Relaxed structures: Fm-3m TaC(100) on Pnma SrSnO3(001)

9 cells of TaC(100) on 2 of SrSnO3(001), with [02-1] along [110]; the film is strained by +4.8% and −1.2% in the plane and −0.4% along its normal. The learned potential PET-MAD placed the film on the substrate, for up to three pairs of terminations. DFT then relaxed up to 6 Å on each side of the interface, with the rest of the substrate held and the rest of the film rigid, and the same atoms of each slab alone.

The interface (54 C, 84 O, 28 Sn, 28 Sr and 54 Ta atoms), relaxed in r2SCAN+rVV10:
248
Lattice="5.7189 8.081 0 -5.7189 8.081 0 0 0 46.08" pbc="T T F"
O 1.72 4.113 6.909
O -3.999 8.008 6.909
O 1.72 8.008 6.909
O 1.72 12.194 6.909
O -0.328 2.02 7.486
O -0.328 10.101 7.486
Sr -2.89 10.103 7.626
Sr 2.829 10.103 7.626
Sr -2.854 6.062 7.828
Sr 2.865 6.063 7.828
Sn 0.104 3.989 7.993
Sn -5.614 8.132 7.993
Sn 0.105 8.132 7.993
Sn 0.104 12.07 7.993
O -0.292 6.061 8.085
O -0.292 14.142 8.085
O -1.674 3.822 9.048
O -1.675 8.299 9.047
O 4.044 8.299 9.047
O -1.674 11.903 9.048
O 1.123 3.783 9.714
O -4.596 8.337 9.715
O 1.122 8.337 9.715
O 1.123 11.864 9.714
O -2.981 6.06 10.36
O 2.738 6.06 10.36
Sr -0.198 2.021 10.808
Sn 2.857 4.04 10.755
Sr 0.133 6.061 10.806
Sn -2.861 8.08 10.755
Sn 2.858 8.08 10.755
Sr -0.198 10.101 10.808
Sn 2.857 12.121 10.755
Sr 0.133 14.142 10.806
O -2.743 10.101 11.142
O 2.976 10.101 11.142
O -1.244 4.323 12.013
O -1.244 7.799 12.013
O 4.475 7.799 12.013
O -1.244 12.404 12.013
O 1.616 4.323 12.388
O -4.103 7.799 12.388
O 1.616 7.799 12.388
O 1.616 12.404 12.388
O 0.071 2.02 13.25
O 0.071 10.101 13.25
Sn 0 0 13.63
Sn 0 4.04 13.63
Sr -2.712 6.061 13.601
Sr 3.007 6.061 13.601
Sn 0 8.081 13.63
Sn 0 12.121 13.63
Sr -3.007 10.101 13.659
Sr 2.712 10.101 13.659
O -0.071 6.061 14.01
O -0.071 14.142 14.01
O -1.615 3.758 14.872
O -1.616 8.363 14.872
O 4.103 8.363 14.872
O -1.615 11.839 14.872
O 1.244 3.758 15.247
O -4.475 8.363 15.247
O 1.244 8.363 15.247
O 1.244 11.839 15.247
O -2.93 6.061 16.109
O 2.789 6.061 16.109
Sr -0.148 2.02 16.46
Sn -2.859 4.04 16.489
Sn 2.86 4.04 16.489
Sr 0.148 6.061 16.518
Sn -2.86 8.081 16.489
Sn 2.859 8.081 16.489
Sr -0.148 10.101 16.46
Sr 0.148 14.142 16.518
O -2.789 10.101 16.869
O 2.93 10.101 16.869
O -1.244 4.323 17.731
O -1.244 7.799 17.731
O 4.475 7.799 17.731
O -1.244 12.404 17.731
O 1.616 4.323 18.106
O -4.103 7.799 18.106
O 1.616 7.799 18.106
O 1.616 12.404 18.106
O 0.071 2.02 18.968
O 0.071 10.101 18.968
Sn 0 0 19.348
Sn 0 4.04 19.348
Sr -2.712 6.061 19.319
Sr 3.007 6.061 19.319
Sn 0 8.081 19.348
Sn 0 12.121 19.348
Sr -3.007 10.101 19.377
Sr 2.712 10.101 19.377
O -0.071 6.061 19.729
O -0.071 14.142 19.729
O -1.615 3.758 20.59
O -1.616 8.363 20.59
O 4.103 8.363 20.59
O -1.615 11.839 20.59
O 1.271 3.776 20.903
O 1.298 8.371 20.898
O -4.503 8.34 20.968
O 1.222 11.857 20.993
O -2.899 6.064 21.834
O 3.033 6.036 21.858
Sr -0.188 10.062 22.055
Sr -0.108 2.066 22.201
Sn 2.84 4.039 22.199
Sr 0.021 5.963 22.186
Sn -2.869 8.078 22.179
Sn 2.851 8.072 22.223
Sn 2.812 12.141 22.247
Sr 0.026 14.142 22.244
O -2.807 10.1 22.438
O 2.966 10.105 22.575
O -1.258 7.778 23.449
O -1.298 4.225 23.548
O 1.434 7.472 23.534
O 1.315 4.147 23.614
O 4.409 7.882 23.678
O -1.406 12.198 23.691
O -4.171 8.062 23.791
O 1.509 12.68 23.84
O 0.472 10.026 24.353
Sr -3.026 10.175 24.872
Sr 2.696 5.945 24.996
Sr -2.637 6.387 25.004
Sn 0.198 8.175 24.992
Sr 2.919 10.317 25.058
Sn 0.088 11.95 25.194
Sn -0.101 4.126 25.295
Sn 0.006 16.003 25.301
O -0.341 2.034 25.678
O 0.043 6.225 25.786
O 2.167 8.21 26.006
O -1.528 8.719 26.002
O -0.893 13.751 25.992
O 1.78 3.899 26.093
O -2.055 4.364 26.069
Ta 2.583 8.226 27.936
Ta 2.083 3.667 28.042
Ta -2.446 4.58 28.009
C 2.349 5.972 28.022
C -2.132 6.811 28.017
C 4.835 7.791 27.989
Ta -1.765 9.023 27.977
C -3.996 9.526 27.981
C 2.952 10.424 27.997
C -1.486 11.335 27.967
C 1.091 13.159 28.031
Ta -1.172 13.682 27.986
Ta -0.523 1.912 28.077
C -0.194 4.149 28.067
Ta 0.095 6.358 28.094
C 0.4 8.644 28.076
Ta 0.688 10.954 28.116
Ta -4.319 7.311 28.161
C -0.526 1.911 30.21
C 2.024 3.71 30.237
C -2.431 4.592 30.23
Ta 2.347 5.933 30.248
C 0.115 6.392 30.228
C -4.334 7.298 30.232
C 2.639 8.199 30.214
C -1.792 9.087 30.221
Ta 2.968 10.454 30.243
C 0.741 10.888 30.228
Ta -1.482 11.365 30.247
C -1.163 13.6 30.217
Ta -0.206 4.14 30.25
Ta -2.105 6.808 30.263
Ta 4.838 7.763 30.251
Ta 0.427 8.653 30.257
Ta -3.989 9.567 30.254
Ta 1.055 13.119 30.262
Ta -0.522 1.907 32.407
Ta 2.028 3.697 32.434
Ta -2.431 4.602 32.445
Ta 0.114 6.4 32.415
Ta -4.343 7.305 32.414
Ta 2.655 8.2 32.446
Ta -1.801 9.076 32.437
Ta 0.733 10.885 32.418
Ta -1.157 13.603 32.427
C -0.205 4.153 32.481
C 2.339 5.955 32.477
C -2.114 6.845 32.483
C 4.87 7.752 32.476
C 0.426 8.643 32.484
C -4.015 9.54 32.476
C 2.967 10.44 32.476
C -1.48 11.336 32.474
C 1.063 13.138 32.479
C -0.525 1.91 34.676
C 2.017 3.706 34.676
Ta -0.207 4.155 34.676
C -2.431 4.604 34.676
Ta 2.334 5.951 34.676
C 0.11 6.4 34.676
Ta -2.114 6.849 34.676
C -4.338 7.298 34.676
Ta 4.876 7.746 34.676
C 2.652 8.195 34.676
Ta 0.428 8.644 34.676
C -1.796 9.093 34.676
Ta -4.02 9.542 34.676
Ta 2.97 10.44 34.676
C 0.746 10.889 34.676
Ta -1.478 11.338 34.676
Ta 1.063 13.134 34.676
C -1.161 13.583 34.676
Ta -0.525 1.909 36.84
Ta 2.017 3.704 36.84
Ta -2.431 4.602 36.84
Ta 0.11 6.398 36.84
Ta -4.338 7.296 36.84
Ta 2.652 8.194 36.84
Ta -1.796 9.092 36.84
Ta 0.746 10.888 36.84
Ta -1.161 13.581 36.84
C -0.209 4.154 36.912
C 2.333 5.95 36.912
C -2.115 6.848 36.912
C 4.875 7.746 36.912
C 0.427 8.644 36.912
C -4.021 9.542 36.912
C 2.969 10.44 36.912
C -1.479 11.338 36.912
C 1.062 13.133 36.912
Ta -0.204 4.157 38.96
Ta 2.338 5.953 38.96
Ta -2.11 6.851 38.96
Ta 4.88 7.749 38.96
Ta 0.432 8.646 38.96
Ta -4.016 9.544 38.96
Ta 2.973 10.442 38.96
Ta -1.475 11.34 38.96
Ta 1.067 13.136 38.96
C -0.521 1.91 39.168
C 2.02 3.705 39.168
C -2.428 4.603 39.168
C 0.114 6.399 39.168
C -4.334 7.297 39.168
C 2.656 8.195 39.168
C -1.792 9.093 39.168
C 0.749 10.889 39.168
C -1.157 13.582 39.168

The strained slab of Fm-3m TaC(100) alone (54 C and 54 Ta atoms), relaxed in r2SCAN+rVV10:
108
Lattice="5.7189 8.081 0 -5.7189 8.081 0 0 0 25.6" pbc="T T F"
C -0.204 4.157 7.205
C 2.338 5.953 7.205
C -2.11 6.851 7.205
C 4.88 7.749 7.205
C 0.432 8.646 7.205
C -4.016 9.544 7.205
C 2.974 10.442 7.205
C -1.475 11.34 7.205
C 1.067 13.136 7.205
Ta -0.521 1.912 7.397
Ta 2.021 3.708 7.397
Ta -2.428 4.606 7.397
Ta 0.114 6.402 7.397
Ta -4.334 7.3 7.397
Ta 2.656 8.197 7.397
Ta -1.792 9.095 7.397
Ta 0.75 10.891 7.397
Ta -1.157 13.585 7.397
C -0.521 1.912 9.456
C 2.021 3.708 9.456
Ta -0.204 4.157 9.512
C -2.428 4.606 9.456
Ta 2.338 5.953 9.512
C 0.114 6.402 9.456
Ta -2.11 6.851 9.512
C -4.334 7.3 9.456
Ta 4.88 7.749 9.512
C 2.656 8.197 9.456
Ta 0.432 8.646 9.512
C -1.792 9.095 9.456
Ta -4.016 9.544 9.512
Ta 2.974 10.442 9.512
C 0.75 10.891 9.456
Ta -1.474 11.34 9.512
Ta 1.067 13.136 9.512
C -1.157 13.585 9.456
Ta -0.522 1.913 11.665
Ta 2.02 3.708 11.665
C -0.204 4.157 11.711
Ta -2.428 4.606 11.665
C 2.338 5.953 11.711
Ta 0.114 6.402 11.665
C -2.11 6.851 11.711
Ta -4.334 7.3 11.665
C 4.88 7.749 11.711
Ta 2.656 8.198 11.665
C 0.432 8.647 11.711
Ta -1.792 9.096 11.665
C -4.016 9.545 11.711
C 2.973 10.443 11.711
Ta 0.749 10.892 11.665
C -1.475 11.341 11.711
C 1.067 13.136 11.711
Ta -1.157 13.585 11.665
C -0.522 1.913 13.903
C 2.02 3.708 13.903
Ta -0.204 4.157 13.903
C -2.428 4.606 13.903
Ta 2.338 5.953 13.903
C 0.114 6.402 13.903
Ta -2.11 6.851 13.903
C -4.334 7.3 13.903
Ta 4.88 7.749 13.903
C 2.655 8.198 13.903
Ta 0.431 8.647 13.903
C -1.793 9.096 13.903
Ta -4.017 9.544 13.903
Ta 2.973 10.442 13.903
C 0.749 10.891 13.903
Ta -1.475 11.34 13.903
Ta 1.067 13.136 13.903
C -1.157 13.585 13.903
Ta -0.522 1.911 16.067
Ta 2.02 3.707 16.067
C -0.205 4.157 16.139
Ta -2.428 4.605 16.067
C 2.337 5.952 16.139
Ta 0.114 6.401 16.067
C -2.111 6.85 16.139
Ta -4.334 7.298 16.067
C 4.878 7.748 16.139
Ta 2.655 8.196 16.067
C 0.43 8.646 16.139
Ta -1.793 9.094 16.067
C -4.018 9.544 16.139
C 2.972 10.442 16.139
Ta 0.749 10.89 16.067
C -1.476 11.34 16.139
C 1.066 13.136 16.139
Ta -1.157 13.584 16.067
Ta -0.2 4.159 18.187
Ta 2.341 5.955 18.187
Ta -2.107 6.853 18.187
Ta 4.883 7.751 18.187
Ta 0.435 8.649 18.187
Ta -4.013 9.547 18.187
Ta 2.977 10.444 18.187
Ta -1.471 11.342 18.187
Ta 1.07 13.138 18.187
C -0.518 1.912 18.395
C 2.024 3.708 18.395
C -2.424 4.606 18.395
C 0.117 6.402 18.395
C -4.331 7.299 18.395
C 2.659 8.197 18.395
C -1.789 9.095 18.395
C 0.753 10.891 18.395
C -1.154 13.585 18.395

The interface (54 C, 84 O, 28 Sn, 28 Sr and 54 Ta atoms), relaxed in r2SCAN+rVV10:
248
Lattice="5.7189 8.081 0 -5.7189 8.081 0 0 0 46.08" pbc="T T F"
O -1.842 4.15 6.702
O -1.842 12.231 6.702
O -3.978 7.946 6.804
O 1.741 7.946 6.804
O 0.166 2.074 7.468
O 0.166 10.155 7.468
Sr -2.95 10.167 7.6
Sr 2.769 10.167 7.6
Sr -2.862 6.077 7.795
Sr 2.857 6.077 7.795
Sn -0.279 4.011 7.892
Sn -5.554 8.137 7.932
Sn 0.165 8.137 7.932
Sn -0.28 12.092 7.892
O -0.119 6.061 8.139
O -0.119 14.142 8.139
O -1.647 8.353 8.913
O 4.072 8.353 8.913
O 1.373 3.887 9.202
O 1.373 11.968 9.202
O -1.497 3.526 9.377
O -1.497 11.607 9.377
O -4.571 8.268 9.675
O 1.148 8.268 9.675
O -2.863 6.059 10.323
O 2.856 6.059 10.323
Sr -0.066 2.052 10.74
Sn 2.849 4.03 10.72
Sr 0.142 6.07 10.748
Sn -2.838 8.087 10.707
Sn 2.881 8.087 10.707
Sr -0.066 10.133 10.74
Sn 2.849 12.111 10.72
Sr 0.142 14.151 10.748
O -2.907 10.088 11.131
O 2.812 10.088 11.131
O -1.244 4.323 11.966
O -1.244 7.799 11.966
O 4.475 7.799 11.966
O -1.244 12.404 11.966
O 1.616 4.323 12.341
O -4.103 7.799 12.341
O 1.616 7.799 12.341
O 1.616 12.404 12.341
O 0.071 2.02 13.203
O 0.071 10.101 13.203
Sn 0 0 13.583
Sn 0 4.04 13.583
Sr -2.712 6.061 13.554
Sr 3.007 6.061 13.554
Sn 0 8.081 13.583
Sr -3.007 10.101 13.612
Sr 2.712 10.101 13.612
Sn 0 12.121 13.583
O -0.071 6.061 13.964
O -0.071 14.142 13.964
O -1.615 3.758 14.825
O -1.616 8.363 14.825
O 4.103 8.363 14.825
O -1.615 11.839 14.825
O 1.244 3.758 15.2
O -4.475 8.363 15.2
O 1.244 8.363 15.2
O 1.244 11.839 15.2
O -2.93 6.061 16.062
O 2.789 6.061 16.062
Sr -0.148 2.02 16.413
Sn -2.859 4.04 16.442
Sn 2.86 4.04 16.442
Sn -2.86 8.081 16.442
Sn 2.859 8.081 16.442
Sr -0.148 10.101 16.413
Sr 0.148 6.061 16.471
Sr 0.148 14.142 16.471
O -2.789 10.101 16.823
O 2.93 10.101 16.823
O -1.244 4.323 17.684
O -1.244 7.799 17.684
O 4.475 7.799 17.684
O -1.244 12.404 17.684
O 1.616 4.323 18.059
O -4.103 7.799 18.059
O 1.616 7.799 18.059
O 1.616 12.404 18.059
O 0.071 2.02 18.921
O 0.071 10.101 18.921
Sn 0 0 19.301
Sn 0 4.04 19.301
Sr -2.712 6.061 19.272
Sr 3.007 6.061 19.272
Sn 0 8.081 19.301
Sr -3.007 10.101 19.33
Sr 2.712 10.101 19.33
Sn 0 12.121 19.301
O -0.071 6.061 19.682
O -0.071 14.142 19.682
O -1.615 3.758 20.543
O -1.616 8.363 20.543
O 4.103 8.363 20.543
O -1.615 11.839 20.543
O 1.228 3.766 20.92
O -4.469 8.342 20.908
O 1.225 8.371 20.932
O 1.256 11.832 20.894
O 2.77 6.062 21.717
O -2.931 6.072 21.787
Sr -0.177 2.002 21.935
Sn 2.829 4.062 22.149
Sn 2.866 8.049 22.143
Sr 0.098 6.132 22.169
Sn -2.854 8.085 22.173
Sn 2.843 12.138 22.173
Sr 0.111 14.023 22.169
Sr -0.087 10.139 22.251
O -2.85 10.114 22.517
O 2.941 10.094 22.471
O -1.352 4.424 23.515
O 4.469 7.571 23.49
O -1.223 7.888 23.452
O -1.422 12.35 23.51
O 1.403 12.363 23.643
O 1.505 4.558 23.757
O -4.111 7.838 23.794
O 1.683 7.83 23.774
O -0.306 2.006 24.319
Sn 0.043 3.869 24.931
Sr 2.724 9.98 24.915
Sn 0.024 0.117 24.97
Sr 3.082 6.086 24.962
O 0.056 10.024 24.985
Sr -2.542 10.154 24.959
Sr -2.848 5.99 25.113
Sn -0.009 7.942 25.213
Sn 0.137 12.129 25.34
O 0.509 14.6 26.034
O -0.652 5.304 26.112
O 1.341 2.985 26.181
O -2.227 8.125 26.16
O 4.207 8.606 26.19
O 2.155 11.904 26.178
Ta 1.259 2.729 28.143
Ta -2.502 8.133 28.061
C -4.812 8.612 28.141
Ta 2.426 11.76 28.122
C -1.015 3.178 28.152
C 1.561 5.041 28.2
Ta -0.649 5.406 28.167
C -2.907 5.918 28.166
C 4.057 6.745 28.219
C -0.342 7.696 28.235
Ta 4.34 9.055 28.154
C 2.145 9.488 28.154
C -2.24 10.402 28.165
C 0.253 12.186 28.236
Ta 0.557 14.497 28.164
Ta 1.82 7.253 28.374
Ta -0.037 9.94 28.39
Ta -1.921 12.623 28.367
C 1.218 2.747 30.382
Ta -0.997 3.21 30.4
Ta 1.519 4.977 30.442
C -0.689 5.438 30.382
Ta -2.91 5.909 30.403
Ta 4.105 6.81 30.444
C 1.86 7.245 30.421
C -2.594 8.137 30.382
Ta -4.815 8.592 30.399
C 4.402 9.05 30.378
Ta 2.216 9.523 30.448
C -0.047 9.943 30.425
Ta -2.314 10.363 30.448
C 2.498 11.753 30.386
C -1.957 12.634 30.419
C 0.591 14.448 30.373
Ta -0.406 7.653 30.459
Ta 0.302 12.235 30.454
Ta 1.221 2.756 32.604
C -1.004 3.207 32.645
Ta -0.695 5.45 32.595
C -2.908 5.903 32.649
Ta 1.855 7.26 32.598
Ta -2.588 8.159 32.619
C -4.814 8.597 32.644
Ta 4.398 9.042 32.602
Ta -0.048 9.94 32.593
Ta 2.489 11.727 32.609
Ta -1.954 12.627 32.597
Ta 0.598 14.439 32.592
C 1.537 5.004 32.657
C 4.082 6.799 32.657
C -0.369 7.698 32.665
C 2.174 9.495 32.658
C -2.272 10.39 32.657
C 0.272 12.187 32.663
C 1.222 2.76 34.852
Ta -1.002 3.209 34.852
Ta 1.539 5.005 34.852
C -0.685 5.454 34.852
Ta -2.909 5.902 34.852
Ta 4.081 6.8 34.852
C 1.857 7.249 34.852
Ta -0.367 7.698 34.852
C -2.591 8.147 34.852
Ta -4.815 8.596 34.852
C 4.399 9.045 34.852
Ta 2.175 9.494 34.852
C -0.049 9.943 34.852
Ta -2.273 10.392 34.852
C 2.492 11.739 34.852
Ta 0.269 12.188 34.852
C -1.956 12.637 34.852
C 0.586 14.432 34.852
Ta 1.222 2.758 37.016
Ta -0.685 5.452 37.016
Ta 1.857 7.248 37.016
Ta -2.591 8.146 37.016
Ta 4.399 9.044 37.016
Ta -0.049 9.941 37.016
Ta 2.493 11.737 37.016
Ta -1.955 12.635 37.016
Ta 0.586 14.431 37.016
C -1.004 3.208 37.088
C 1.538 5.004 37.088
C -2.91 5.902 37.088
C 4.08 6.8 37.088
C -0.368 7.698 37.088
C -4.816 8.596 37.088
C 2.174 9.493 37.088
C -2.274 10.391 37.088
C 0.267 12.187 37.088
Ta -0.999 3.211 39.136
Ta 1.543 5.007 39.136
Ta -2.905 5.905 39.136
Ta 4.085 6.803 39.136
Ta -0.363 7.7 39.136
Ta -4.812 8.598 39.136
Ta 2.178 9.496 39.136
Ta -2.27 10.394 39.136
Ta 0.272 12.19 39.136
C 1.225 2.759 39.344
C -0.681 5.453 39.344
C 1.861 7.249 39.344
C -2.587 8.147 39.344
C 4.402 9.045 39.344
C -0.046 9.943 39.344
C 2.496 11.738 39.344
C -1.952 12.636 39.344
C 0.59 14.432 39.344
